Relaxed surfaces of GeNi2Zn3Pt2 (P4/mmm)

Miller indices refer to the conventional cell with roughly a = 2.9 Å, c = 12.6 Å. A slab's termination, or an adsorbate's site, needn't be the most stable one. Unless it was free, the lattice is the bulk crystal's, which may come from another functional.

A (001) slab (2 Ge, 4 Ni, 4 Pt and 6 Zn atoms), relaxed in r2SCAN:
16
Lattice="4.0605 0 0 0 4.0605 0 0 0 26.9065" pbc="T T F"
Ge 0 0 7.358
Ni 2.03 0 8.519
Ni 0 2.03 8.519
Zn 2.03 2.03 9.955
Zn 0 0 10.077
Pt 2.03 0 11.724
Pt 0 2.03 11.724
Zn 2.03 2.03 13.435
Zn 0 0 13.471
Pt 2.03 0 15.183
Pt 0 2.03 15.183
Zn 2.03 2.03 16.83
Zn 0 0 16.951
Ni 2.03 0 18.388
Ni 0 2.03 18.388
Ge 2.03 2.03 19.549

A (001) slab (1 Ge, 2 Ni, 2 Pt and 3 Zn atoms), relaxed in r2SCAN with the first 3 atoms held:
8
Lattice="2.8712 0 0 0 2.8712 0 0 0 25.3235" pbc="T T F"
Zn 0 0 11.387
Pt 1.436 1.436 13.072
Zn 0 0 14.8
Ni 1.436 1.436 7.225
Ge 0 0 8.409
Ni 1.436 1.436 9.861
Pt 1.436 1.436 16.57
Zn 0 0 18.184

A (104) slab (5 Ge, 10 Ni, 10 Pt and 15 Zn atoms), relaxed in r2SCAN:
40
Lattice="2.8712 0 0 0 17.1128 0 0 0 23.0585" pbc="T T F"
Zn 0 2.408 7.055
Ge 0 15.419 7.051
Zn 0 6.868 7.213
Zn 0 11.248 7.199
Ni 1.436 0.228 7.313
Pt 1.436 4.641 7.31
Ni 1.436 13.407 7.389
Pt 1.436 9.123 7.59
Ni 1.436 15.284 9.24
Zn 0 0.243 9.287
Pt 1.436 2.438 9.287
Ge 0 13.353 9.262
Zn 0 4.722 9.425
Pt 1.436 6.975 9.525
Ni 1.436 11.386 9.478
Zn 0 9.207 9.705
Ni 1.436 13.286 11.234
Pt 1.436 0.541 11.449
Zn 0 15.424 11.355
Zn 0 2.776 11.529
Ge 0 11.332 11.529
Pt 1.436 5.01 11.609
Zn 0 7.241 11.703
Ni 1.436 9.378 11.824
Zn 0 13.457 13.354
Pt 1.436 15.689 13.533
Zn 0 0.829 13.633
Ni 1.436 11.278 13.58
Pt 1.436 3.114 13.771
Zn 0 5.308 13.771
Ni 1.436 7.38 13.819
Ge 0 9.311 13.797
Pt 1.436 13.541 15.468
Pt 1.436 0.911 15.749
Ni 1.436 5.323 15.745
Ni 1.436 9.257 15.669
Zn 0 15.796 15.845
Zn 0 11.416 15.859
Zn 0 3.143 16.003
Ge 0 7.245 16.007

A (103) slab (10 Ge, 20 Ni, 20 Pt and 30 Zn atoms), relaxed in r2SCAN:
80
Lattice="5.7424 0 0 0 15.3344 0 0 0 26.0971" pbc="T T F"
Ge 0 0.047 7.143
Zn 0 11.396 7.617
Zn 2.871 11.429 7.666
Ni 1.331 13.496 7.714
Ni 4.412 13.496 7.714
Zn 0 7.161 8.202
Zn 2.871 7.162 8.192
Pt 1.438 9.376 8.27
Pt 4.305 9.376 8.27
Zn 0 2.849 8.557
Zn 2.871 2.839 8.602
Pt 1.435 5.023 8.64
Pt 4.307 5.023 8.64
Ni 1.385 0.739 8.979
Ni 4.358 0.739 8.979
Ge 2.871 14.193 9.292
Ge 0 14.009 9.55
Ni 1.431 11.917 9.794
Ni 4.312 11.917 9.794
Zn 2.871 9.745 10.349
Zn 0 9.755 10.339
Pt 1.439 7.525 10.521
Pt 4.303 7.525 10.521
Zn 0 5.278 10.746
Zn 2.871 5.272 10.748
Pt 1.428 2.977 10.825
Pt 4.314 2.977 10.825
Zn 0 0.804 11.122
Zn 2.871 0.829 11.104
Ni 1.511 13.983 11.368
Ni 4.231 13.983 11.368
Ge 2.871 12.032 11.729
Ge 0 12.069 11.762
Ni 1.42 10.15 12.435
Ni 4.322 10.15 12.435
Zn 0 8.053 12.636
Zn 2.871 8.066 12.667
Pt 1.437 5.854 12.872
Pt 4.305 5.854 12.872
Zn 2.871 3.633 13.044
Zn 0 3.637 13.053
Pt 1.434 1.417 13.225
Pt 4.309 1.417 13.225
Zn 0 14.539 13.43
Zn 2.871 14.552 13.462
Ni 1.451 12.455 13.662
Ni 4.291 12.455 13.662
Ge 2.871 10.536 14.335
Ge 0 10.573 14.368
Ni 1.36 8.621 14.729
Ni 4.382 8.621 14.729
Zn 0 6.441 14.994
Zn 2.871 6.466 14.976
Zn 0 1.999 15.349
Pt 1.443 4.293 15.272
Pt 4.3 4.293 15.272
Zn 2.871 1.992 15.351
Pt 1.432 15.08 15.576
Pt 4.311 15.08 15.576
Zn 0 12.86 15.748
Zn 2.871 12.85 15.758
Ni 1.441 10.688 16.303
Ni 4.302 10.688 16.303
Ge 2.871 8.596 16.547
Ge 0 8.412 16.805
Ni 1.486 6.531 17.119
Ni 4.256 6.531 17.119
Pt 1.436 2.247 17.457
Pt 4.306 2.247 17.457
Zn 0 4.431 17.496
Zn 2.871 4.421 17.54
Pt 1.433 13.229 17.827
Pt 4.309 13.229 17.827
Zn 0 0.108 17.905
Zn 2.871 0.109 17.895
Ni 1.541 9.109 18.383
Ni 4.202 9.109 18.383
Zn 0 11.176 18.432
Zn 2.871 11.208 18.48
Ge 2.871 7.223 18.955

A (110) slab (6 Ge, 12 Ni, 12 Pt and 18 Zn atoms), relaxed in r2SCAN:
48
Lattice="4.0605 0 0 0 12.6865 0 0 0 24.3712" pbc="T T F"
Ge 0 0 6.83
Zn 0 2.922 7.067
Zn 0 6.343 7.073
Zn 0 9.765 7.067
Ni 2.03 1.309 7.24
Pt 2.03 4.543 7.227
Pt 2.03 8.144 7.227
Ni 2.03 11.377 7.24
Ge 2.03 0 9.142
Ni 0 1.314 9.141
Zn 2.03 6.343 9.115
Ni 0 11.372 9.141
Zn 2.03 2.898 9.163
Pt 0 4.619 9.175
Pt 0 8.067 9.175
Zn 2.03 9.789 9.163
Ge 0 0 11.177
Ni 2.03 1.338 11.159
Zn 0 2.92 11.176
Pt 2.03 4.613 11.164
Zn 0 6.343 11.183
Pt 2.03 8.074 11.164
Zn 0 9.766 11.176
Ni 2.03 11.348 11.159
Ge 2.03 0 13.195
Ni 0 1.338 13.212
Zn 2.03 2.92 13.195
Pt 0 4.613 13.207
Zn 2.03 6.343 13.188
Pt 0 8.074 13.207
Zn 2.03 9.766 13.195
Ni 0 11.348 13.212
Ge 0 0 15.229
Ni 2.03 1.314 15.23
Zn 0 2.898 15.208
Pt 2.03 4.619 15.197
Pt 2.03 8.067 15.197
Zn 0 9.789 15.208
Ni 2.03 11.372 15.23
Zn 0 6.343 15.256
Ni 0 1.309 17.132
Pt 0 4.543 17.144
Pt 0 8.144 17.144
Ni 0 11.377 17.132
Zn 2.03 2.922 17.304
Zn 2.03 6.343 17.298
Zn 2.03 9.765 17.304
Ge 2.03 0 17.542
